Relaxed structures: monolayer Bi2Te3 on Ta(100)

The learned potential PET-MAD placed the sheet on the contact. DFT then relaxed the sheet and the contact's outer planes.

The sheet on a slab of the contact (Bi20Ta75Te30), relaxed in r2SCAN+rVV10:
125
Lattice="0 7.5726 0 -21.8603 0 0 0 0 31.1792" pbc="T T F"
Ta -14.574 0 7.037
Ta -7.287 0 7.037
Ta 0 0 7.037
Ta -18.946 1.514 7.037
Ta -11.659 1.514 7.037
Ta -4.372 1.514 7.037
Ta -16.031 3.029 7.037
Ta -8.744 3.029 7.037
Ta -1.457 3.029 7.037
Ta -20.403 4.544 7.037
Ta -13.116 4.544 7.037
Ta -5.829 4.544 7.037
Ta -17.488 6.058 7.037
Ta -10.202 6.058 7.037
Ta -2.915 6.058 7.037
Ta -16.76 0.757 8.443
Ta -9.473 0.757 8.443
Ta -2.186 0.757 8.443
Ta -21.132 2.272 8.443
Ta -13.845 2.272 8.443
Ta -6.558 2.272 8.443
Ta -18.217 3.786 8.443
Ta -10.93 3.786 8.443
Ta -3.643 3.786 8.443
Ta -15.302 5.301 8.443
Ta -8.016 5.301 8.443
Ta -0.729 5.301 8.443
Ta -19.674 6.815 8.443
Ta -12.387 6.815 8.443
Ta -5.101 6.815 8.443
Ta -14.574 0 10.103
Ta -7.287 0 10.103
Ta 0 0 10.103
Ta -18.946 1.514 10.103
Ta -11.659 1.514 10.103
Ta -4.372 1.514 10.103
Ta -16.031 3.029 10.103
Ta -8.744 3.029 10.103
Ta -1.457 3.029 10.103
Ta -20.403 4.544 10.103
Ta -13.116 4.544 10.103
Ta -5.829 4.544 10.103
Ta -17.488 6.058 10.103
Ta -10.202 6.058 10.103
Ta -2.915 6.058 10.103
Ta -9.461 0.729 11.745
Ta -2.198 0.786 11.743
Ta -3.609 3.77 11.747
Ta -15.287 5.279 11.734
Ta -8.036 5.32 11.736
Ta -19.679 6.811 11.702
Ta -16.774 0.761 11.769
Ta -21.12 2.277 11.758
Ta -13.873 2.288 11.752
Ta -6.553 2.251 11.757
Ta -18.237 3.782 11.752
Ta -10.938 3.795 11.764
Ta -0.704 5.309 11.768
Ta -12.383 6.804 11.776
Ta -5.099 6.824 11.764
Ta -5.815 4.514 13.139
Ta -17.516 6.05 13.149
Ta -21.831 0.028 13.165
Ta -14.575 0.002 13.188
Ta -11.659 1.524 13.165
Ta -8.746 3.015 13.169
Ta -2.894 6.061 13.181
Ta -18.902 1.584 13.342
Ta -7.211 0.012 13.383
Ta -4.479 1.495 13.415
Ta -16.177 3.003 13.408
Ta -1.318 3.102 13.377
Ta -20.462 4.437 13.393
Ta -13.007 4.571 13.438
Ta -10.313 6.006 13.44
Te -2.087 0.691 14.815
Te -15.402 5.405 14.803
Te -19.679 6.795 14.804
Te -9.506 0.915 14.913
Te -13.779 2.118 14.912
Te -3.697 3.951 14.934
Te -7.953 5.117 14.85
Te -5.689 0.322 15.776
Te -17.533 2.111 15.808
Te -11.806 5.552 15.889
Bi -0.029 3.749 16.081
Bi -0.547 6.461 17.431
Bi -10.528 3.381 17.559
Bi -19.27 3.683 17.659
Bi -6.322 2.424 17.807
Bi -3.608 6.284 17.759
Bi -8.832 5.923 17.86
Bi -15.439 6.437 17.878
Bi -18.515 6.691 17.952
Bi -15.218 1.914 18.386
Te -3.964 1.356 19.228
Te -8.522 1.442 19.517
Te -6.475 5.23 19.53
Te -10.987 5.227 19.838
Te -1.672 5.174 19.834
Te -12.904 1.505 20.144
Te -21.375 1.519 20.168
Te -17.292 1.665 20.422
Te -15.165 5.326 20.548
Te -19.328 5.392 20.507
Bi -6.289 0.139 21.553
Bi -8.563 3.926 21.622
Bi -1.719 0.168 21.753
Bi -4.13 3.919 21.853
Bi -10.719 0.175 22.153
Bi -21.577 3.827 22.181
Bi -12.908 3.921 22.212
Bi -15.102 0.366 22.337
Bi -19.513 0.277 22.413
Bi -17.268 4.154 22.534
Te -6.328 2.641 23.343
Te -4.226 6.423 23.359
Te -8.309 6.452 23.397
Te -2.152 2.675 23.625
Te -10.469 2.688 23.692
Te -21.85 6.617 23.838
Te -12.697 6.569 23.915
Te -19.616 2.864 24.166
Te -14.904 2.891 24.154
Te -17.197 6.731 24.175
